Relaxed structures: P63/mmc LaSeF(0001) on Pmn21 Cu2ZnSiS4(010)

6 cells of LaSeF(0001) on 2 of Cu2ZnSiS4(010), with [01-10] along [100]; the film is strained by +0.0% and −3.3% in the plane and +1.3% along its normal. The learned potential PET-MAD placed the film on the substrate, for up to three pairs of terminations. DFT then relaxed up to 6 Å on each side of the interface, with the rest of the substrate held and the rest of the film rigid, and the same atoms of each slab alone.

The interface (24 Cu, 30 F, 30 La, 48 S, 30 Se, 12 Si and 12 Zn atoms), relaxed in r2SCAN+rVV10:
186
Lattice="0 7.283 0 -12.1971 0 0 0 0 56" pbc="T T F"
S -11.485 1.728 7.316
S -5.386 1.728 7.316
S -11.483 5.562 7.314
S -5.385 5.562 7.314
Cu -9.411 1.819 8.005
Cu -3.312 1.819 8.005
Cu -9.411 5.462 8.008
Cu -3.313 5.462 8.008
S -8.183 0 8.335
S -2.085 0 8.335
Si -12.122 0.003 8.399
Si -6.023 0.003 8.399
Zn -12.063 3.647 8.538
Zn -5.965 3.647 8.538
S -8.345 3.641 8.677
S -2.246 3.641 8.677
S -11.442 0.004 10.449
S -5.343 0.004 10.449
Zn -9.102 0.002 10.495
Zn -3.004 0.002 10.495
S -11.239 3.643 10.719
Si -9.099 3.643 10.677
S -5.14 3.643 10.719
Si -3.001 3.643 10.677
Cu -6.104 1.79 11.634
Cu -0.006 1.79 11.634
Cu -6.105 5.499 11.632
Cu -0.006 5.499 11.632
S -8.369 1.901 11.696
S -2.27 1.901 11.696
S -8.369 5.387 11.695
S -2.27 5.387 11.695
S -11.426 1.729 13.794
S -5.328 1.729 13.794
Cu -9.166 1.84 13.838
Cu -3.067 1.84 13.838
Cu -9.166 5.443 13.838
Cu -3.067 5.443 13.838
S -11.426 5.554 13.794
S -5.328 5.554 13.794
Si -12.152 0 14.84
S -8.194 0 14.777
Si -6.053 0 14.84
S -2.095 0 14.777
Zn -12.16 3.642 14.959
S -8.395 3.642 15.008
Zn -6.061 3.642 14.959
S -2.297 3.642 15.008
S -11.445 0 16.854
Zn -9.11 0 16.903
S -5.346 0 16.854
Zn -3.012 0 16.903
Si -9.103 3.642 17.022
Si -3.004 3.642 17.022
S -11.243 3.642 17.085
S -5.144 3.642 17.085
Cu -6.117 1.802 18.024
Cu -0.018 1.802 18.024
Cu -6.117 5.481 18.024
Cu -0.018 5.481 18.024
S -8.377 1.912 18.068
S -2.279 1.912 18.068
S -8.377 5.37 18.068
S -2.279 5.37 18.068
S -11.419 1.734 20.158
S -5.319 1.749 20.18
Cu -9.16 1.853 20.226
Cu -3.058 1.855 20.233
Cu -9.162 5.438 20.224
Cu -3.059 5.437 20.232
S -5.319 5.548 20.181
S -11.421 5.553 20.16
S -8.186 0.003 21.134
Si -12.158 0.003 21.194
Si -6.046 0.008 21.205
S -2.101 0.004 21.155
Zn -12.191 3.643 21.301
S -8.368 3.647 21.378
Zn -6.033 3.647 21.398
S -2.324 3.647 21.439
S -11.415 0.004 23.205
S -5.305 0.014 23.227
Zn -9.071 0.022 23.274
Zn -2.925 0.035 23.33
S -11.227 3.63 23.405
Si -9.074 3.63 23.403
Si -2.953 3.644 23.509
S -5.131 3.652 23.574
Cu -0.203 1.843 23.938
Cu -0.174 5.43 23.929
Cu -6.355 5.466 23.924
Cu -6.349 1.84 23.954
S -8.475 1.901 24.501
S -8.481 5.392 24.482
S -2.277 5.409 24.527
S -2.293 1.909 24.564
F -11.652 3.824 26.44
F -3.622 3.678 26.603
F -7.489 3.629 26.655
La -1.506 4.073 27.648
La -9.602 4.075 27.655
La -5.548 4.076 27.823
Se -9.612 1.873 29.341
Se -1.491 1.871 29.336
Se -11.653 5.507 29.257
Se -7.627 5.559 29.291
Se -3.472 5.553 29.297
Se -5.549 1.811 29.398
F -11.65 0.645 31.387
F -7.593 0.641 31.425
F -3.508 0.641 31.424
La -11.65 3.062 31.399
La -7.592 3.056 31.43
La -3.509 3.056 31.43
F -9.621 4.33 31.403
F -5.551 4.33 31.353
F -1.48 4.328 31.406
La -9.623 6.727 31.412
La -5.55 6.73 31.435
La -1.479 6.726 31.412
Se -9.616 1.88 33.492
Se -5.551 1.88 33.492
Se -1.485 1.88 33.492
Se -11.649 5.522 33.492
Se -7.583 5.522 33.492
Se -3.518 5.522 33.492
La -11.649 0.689 35.566
La -7.584 0.689 35.566
La -3.518 0.689 35.566
F -11.649 3.098 35.566
F -7.583 3.098 35.566
F -3.518 3.098 35.566
La -9.617 4.33 35.566
La -5.551 4.33 35.566
La -1.485 4.33 35.566
F -9.616 6.74 35.566
F -5.551 6.74 35.566
F -1.485 6.74 35.566
Se -9.616 1.88 37.64
Se -5.551 1.88 37.64
Se -1.485 1.88 37.64
Se -11.649 5.521 37.64
Se -7.584 5.521 37.64
Se -3.518 5.521 37.64
F -11.649 0.662 39.714
F -7.583 0.662 39.714
F -3.518 0.662 39.714
La -11.65 3.071 39.715
La -7.584 3.071 39.715
La -3.518 3.071 39.715
F -9.616 4.303 39.714
F -5.55 4.303 39.714
F -1.485 4.303 39.714
La -9.617 6.712 39.715
La -5.551 6.712 39.715
La -1.485 6.712 39.715
Se -9.616 1.88 41.788
Se -5.551 1.88 41.788
Se -1.485 1.88 41.788
Se -11.649 5.522 41.788
Se -7.583 5.522 41.788
Se -3.518 5.522 41.788
F -11.645 3.074 43.846
F -7.579 3.074 43.846
F -3.514 3.074 43.846
La -11.645 0.681 43.88
La -7.58 0.681 43.88
La -3.514 0.681 43.88
La -9.613 4.341 43.865
La -5.547 4.341 43.865
La -1.482 4.341 43.865
F -9.613 6.763 43.871
F -5.547 6.763 43.871
F -1.482 6.763 43.871
Se -11.653 5.536 45.907
Se -7.587 5.536 45.907
Se -3.521 5.536 45.907
Se -9.612 1.905 45.978
Se -5.546 1.905 45.978
Se -1.481 1.905 45.978
La -11.646 3.354 47.586
La -7.581 3.354 47.586
La -3.515 3.354 47.586
F -9.612 3.655 48.77
F -5.547 3.655 48.77
F -1.481 3.655 48.77

The strained slab of P63/mmc LaSeF(0001) alone (30 F, 30 La and 30 Se atoms), relaxed in r2SCAN+rVV10:
90
Lattice="0 7.283 0 -12.1971 0 0 0 0 35.84" pbc="T T F"
F -11.642 3.865 6.766
F -7.577 3.864 6.766
F -3.51 3.865 6.765
La -9.609 4.123 7.964
La -5.544 4.123 7.964
La -1.478 4.123 7.965
Se -9.611 1.923 9.64
Se -5.545 1.923 9.64
Se -1.48 1.923 9.64
Se -11.643 5.566 9.571
Se -7.577 5.566 9.571
Se -3.512 5.566 9.571
F -11.644 0.698 11.685
F -7.579 0.698 11.685
F -3.513 0.698 11.685
La -11.644 3.119 11.705
La -7.578 3.119 11.705
La -3.512 3.119 11.705
F -9.611 4.388 11.69
F -5.545 4.388 11.69
F -1.48 4.388 11.689
La -9.611 6.783 11.698
La -5.546 6.783 11.698
La -1.48 6.783 11.698
Se -9.612 1.944 13.772
Se -5.546 1.944 13.772
Se -1.48 1.944 13.772
Se -11.645 5.585 13.772
Se -7.579 5.585 13.772
Se -3.513 5.585 13.772
La -11.645 0.752 15.846
La -7.579 0.752 15.846
La -3.514 0.752 15.846
F -11.645 3.161 15.846
F -7.579 3.161 15.846
F -3.513 3.161 15.846
La -9.612 4.394 15.846
La -5.547 4.394 15.846
La -1.481 4.394 15.846
F -9.612 6.803 15.846
F -5.546 6.803 15.846
F -1.48 6.803 15.846
Se -9.612 1.943 17.92
Se -5.546 1.943 17.92
Se -1.481 1.943 17.92
Se -11.645 5.585 17.92
Se -7.579 5.585 17.92
Se -3.514 5.585 17.92
F -11.645 0.725 19.994
F -7.579 0.725 19.994
F -3.513 0.725 19.994
La -11.645 3.134 19.994
La -7.58 3.134 19.994
La -3.514 3.134 19.994
F -9.612 4.366 19.994
F -5.546 4.366 19.994
F -1.48 4.366 19.994
La -9.613 6.775 19.994
La -5.547 6.775 19.994
La -1.481 6.775 19.994
Se -9.612 1.944 22.068
Se -5.546 1.944 22.068
Se -1.48 1.944 22.068
Se -11.645 5.585 22.068
Se -7.579 5.585 22.068
Se -3.513 5.585 22.068
F -11.641 3.138 24.125
F -7.575 3.138 24.125
F -3.509 3.138 24.125
La -9.609 4.405 24.144
La -5.543 4.405 24.144
La -1.477 4.405 24.144
La -11.641 0.744 24.16
La -7.575 0.744 24.16
La -3.51 0.744 24.16
F -9.609 6.826 24.15
F -5.543 6.826 24.15
F -1.477 6.826 24.15
Se -11.649 5.599 26.187
Se -7.583 5.599 26.187
Se -3.517 5.599 26.187
Se -9.608 1.968 26.258
Se -5.542 1.968 26.258
Se -1.476 1.968 26.258
La -11.642 3.418 27.866
La -7.577 3.418 27.866
La -3.511 3.418 27.866
F -9.608 3.718 29.049
F -5.542 3.718 29.049
F -1.477 3.718 29.049

The interface (24 Cu, 30 F, 30 La, 48 S, 30 Se, 12 Si and 12 Zn atoms), relaxed in r2SCAN+rVV10:
186
Lattice="0 7.283 0 -12.1971 0 0 0 0 53.76" pbc="T T F"
S -11.485 1.728 7.156
S -5.386 1.728 7.156
S -11.483 5.562 7.154
S -5.385 5.562 7.154
Cu -9.411 1.819 7.845
Cu -3.312 1.819 7.845
Cu -9.411 5.462 7.848
Cu -3.313 5.462 7.848
Si -12.122 0.003 8.24
S -8.183 0 8.175
Si -6.023 0.003 8.24
S -2.085 0 8.175
Zn -12.063 3.647 8.378
Zn -5.965 3.647 8.378
S -8.345 3.641 8.517
S -2.246 3.641 8.517
S -11.442 0.004 10.29
Zn -9.102 0.002 10.335
S -5.343 0.004 10.29
Zn -3.004 0.002 10.335
Si -9.099 3.643 10.517
Si -3.001 3.643 10.517
S -11.239 3.643 10.559
S -5.14 3.643 10.559
Cu -6.104 1.79 11.474
Cu -0.006 1.79 11.474
S -8.369 1.901 11.536
S -2.27 1.901 11.536
S -8.369 5.387 11.535
S -2.27 5.387 11.535
Cu -6.105 5.499 11.472
Cu -0.006 5.499 11.472
S -11.426 1.729 13.634
S -5.328 1.729 13.634
S -11.426 5.554 13.634
S -5.328 5.554 13.634
Cu -9.166 1.84 13.678
Cu -3.067 1.84 13.678
Cu -9.166 5.443 13.678
Cu -3.067 5.443 13.678
S -8.194 0 14.617
S -2.095 0 14.617
Si -12.152 0 14.681
Si -6.053 0 14.681
Zn -12.16 3.642 14.799
S -8.395 3.642 14.848
Zn -6.061 3.642 14.799
S -2.297 3.642 14.848
S -11.445 0 16.695
Zn -9.11 0 16.743
S -5.346 0 16.695
Zn -3.012 0 16.743
S -11.243 3.642 16.926
Si -9.103 3.642 16.862
S -5.144 3.642 16.926
Si -3.004 3.642 16.862
Cu -6.117 1.802 17.865
Cu -0.018 1.802 17.865
S -8.377 1.912 17.908
S -2.279 1.912 17.908
S -8.377 5.37 17.908
S -2.279 5.37 17.908
Cu -6.117 5.481 17.865
Cu -0.018 5.481 17.865
S -11.412 1.748 19.997
S -5.336 1.737 20.034
S -11.414 5.514 19.993
S -5.347 5.517 20.031
Cu -3.089 5.49 20.044
Cu -9.146 1.829 20.077
Cu -3.074 1.821 20.059
Cu -9.146 5.459 20.077
S -2.088 0.005 21.008
Si -12.141 7.273 20.983
S -8.185 0.003 21.063
Si -6.038 7.27 21.062
Zn -12.185 3.628 21.213
S -2.322 3.666 21.161
S -8.399 3.642 21.261
Zn -6.053 3.619 21.289
S -11.374 7.247 22.96
S -5.272 7.23 23.057
Zn -9.036 0.002 23.236
Zn -2.898 0.01 23.208
Si -2.917 3.633 23.215
Si -9.121 3.673 23.276
S -11.264 3.54 23.383
S -5.101 3.499 23.442
Cu -6.26 5.36 23.809
Cu -0.157 5.423 23.763
Cu -6.205 1.65 24.24
S -2.163 1.967 24.247
Cu -12.143 1.635 24.329
S -2.279 5.326 24.339
S -8.442 1.983 24.385
S -8.41 5.341 24.411
Se -11.2 0.301 26.185
Se -6.655 0.232 26.319
Se -3.023 0.224 26.596
F -11.01 3.166 27.534
La -8.965 1.592 27.612
F -6.939 3.141 27.589
F -2.925 3.115 27.711
La -0.907 1.57 28.019
F -9 6.452 27.968
La -4.922 1.576 28.213
La -11.021 5.389 28.3
La -6.977 5.378 28.332
F -0.856 6.4 28.308
La -2.909 5.345 28.424
F -4.957 6.399 28.561
Se -10.996 0.522 30.19
Se -7.06 0.524 30.239
Se -9.009 4.033 30.158
Se -0.832 3.985 30.216
Se -2.866 0.514 30.332
Se -4.964 3.974 30.268
F -9.003 1.663 32.323
F -4.937 1.663 32.323
F -0.871 1.663 32.323
La -11.036 2.895 32.324
La -6.97 2.895 32.324
La -2.904 2.895 32.324
F -11.036 5.305 32.323
F -6.97 5.305 32.323
F -2.904 5.305 32.323
La -9.003 6.537 32.324
La -4.937 6.537 32.324
La -0.872 6.537 32.324
Se -11.036 0.445 34.397
Se -6.97 0.445 34.397
Se -2.904 0.445 34.397
Se -9.003 4.086 34.397
Se -4.937 4.086 34.397
Se -0.872 4.086 34.397
La -9.003 1.635 36.472
La -4.938 1.635 36.472
La -0.872 1.635 36.472
F -11.035 2.868 36.471
F -6.97 2.868 36.471
F -2.904 2.868 36.471
La -11.036 5.277 36.472
La -6.97 5.277 36.472
La -2.905 5.277 36.472
F -9.003 6.51 36.471
F -4.937 6.51 36.471
F -0.871 6.51 36.471
Se -11.036 0.445 38.545
Se -6.97 0.445 38.545
Se -2.904 0.445 38.545
Se -9.003 4.087 38.545
Se -4.937 4.087 38.545
Se -0.871 4.087 38.545
F -9.003 1.663 40.619
F -4.937 1.663 40.619
F -0.871 1.663 40.619
La -11.036 2.895 40.62
La -6.97 2.895 40.62
La -2.904 2.895 40.62
F -11.036 5.305 40.619
F -6.97 5.305 40.619
F -2.904 5.305 40.619
La -9.003 6.537 40.62
La -4.937 6.537 40.62
La -0.872 6.537 40.62
Se -11.037 0.353 42.71
Se -6.972 0.353 42.71
Se -2.906 0.353 42.71
Se -9.006 4.164 42.677
Se -4.94 4.164 42.677
Se -0.875 4.164 42.677
La -9.004 1.736 44.553
La -4.938 1.736 44.553
La -0.873 1.736 44.553
F -11.037 2.775 44.608
F -6.971 2.775 44.608
F -2.905 2.775 44.608
La -11.039 5.178 45.016
La -6.974 5.178 45.016
La -2.908 5.178 45.016
F -9.002 6.799 45.355
F -4.937 6.799 45.355
F -0.871 6.799 45.355
Se -9.006 3.874 46.626
Se -4.941 3.874 46.626
Se -0.875 3.874 46.626

The strained slab of P63/mmc LaSeF(0001) alone (30 F, 30 La and 30 Se atoms), relaxed in r2SCAN+rVV10:
90
Lattice="0 7.283 0 -12.1971 0 0 0 0 33.6" pbc="T T F"
Se -11.036 0.246 6.642
Se -6.97 0.246 6.642
Se -2.905 0.246 6.642
F -11.036 3.155 7.922
F -6.97 3.155 7.922
F -2.905 3.155 7.922
La -9.003 1.538 8.295
La -4.938 1.538 8.295
La -0.872 1.538 8.295
F -9.003 6.417 8.646
F -4.937 6.417 8.646
F -0.872 6.417 8.646
La -11.036 5.379 8.686
La -6.97 5.379 8.686
La -2.904 5.379 8.686
Se -9.003 3.981 10.542
Se -4.937 3.981 10.542
Se -0.871 3.981 10.542
Se -11.035 0.521 10.588
Se -6.97 0.521 10.588
Se -2.904 0.521 10.588
F -9.002 1.662 12.652
F -4.936 1.662 12.652
F -0.871 1.662 12.652
La -11.035 2.894 12.652
La -6.97 2.894 12.652
La -2.904 2.894 12.652
F -11.035 5.304 12.652
F -6.969 5.304 12.652
F -2.904 5.304 12.652
La -9.002 6.536 12.652
La -4.937 6.536 12.652
La -0.871 6.536 12.652
Se -11.035 0.444 14.726
Se -6.969 0.444 14.726
Se -2.904 0.444 14.726
Se -9.002 4.085 14.726
Se -4.937 4.085 14.726
Se -0.871 4.085 14.726
La -9.003 1.634 16.8
La -4.937 1.634 16.8
La -0.871 1.634 16.8
F -11.035 2.867 16.8
F -6.969 2.867 16.8
F -2.904 2.867 16.8
La -11.036 5.276 16.8
La -6.97 5.276 16.8
La -2.904 5.276 16.8
F -9.002 6.509 16.8
F -4.936 6.509 16.8
F -0.871 6.509 16.8
Se -11.035 0.444 18.874
Se -6.969 0.444 18.874
Se -2.904 0.444 18.874
Se -9.002 4.086 18.874
Se -4.936 4.086 18.874
Se -0.871 4.086 18.874
F -9.002 1.662 20.948
F -4.936 1.662 20.948
F -0.871 1.662 20.948
La -11.035 2.894 20.948
La -6.97 2.894 20.948
La -2.904 2.894 20.948
F -11.035 5.304 20.948
F -6.969 5.304 20.948
F -2.904 5.304 20.948
La -9.002 6.536 20.948
La -4.937 6.536 20.948
La -0.871 6.536 20.948
Se -11.037 0.352 23.039
Se -6.971 0.352 23.039
Se -2.905 0.352 23.039
Se -9.005 4.162 23.006
Se -4.94 4.162 23.006
Se -0.874 4.162 23.006
La -9.003 1.734 24.881
La -4.938 1.734 24.881
La -0.872 1.734 24.881
F -11.036 2.774 24.937
F -6.97 2.774 24.937
F -2.905 2.774 24.937
La -11.039 5.177 25.344
La -6.973 5.177 25.344
La -2.907 5.177 25.344
F -9.002 6.798 25.684
F -4.936 6.798 25.684
F -0.87 6.798 25.684
Se -9.006 3.873 26.954
Se -4.94 3.873 26.954
Se -0.874 3.873 26.954
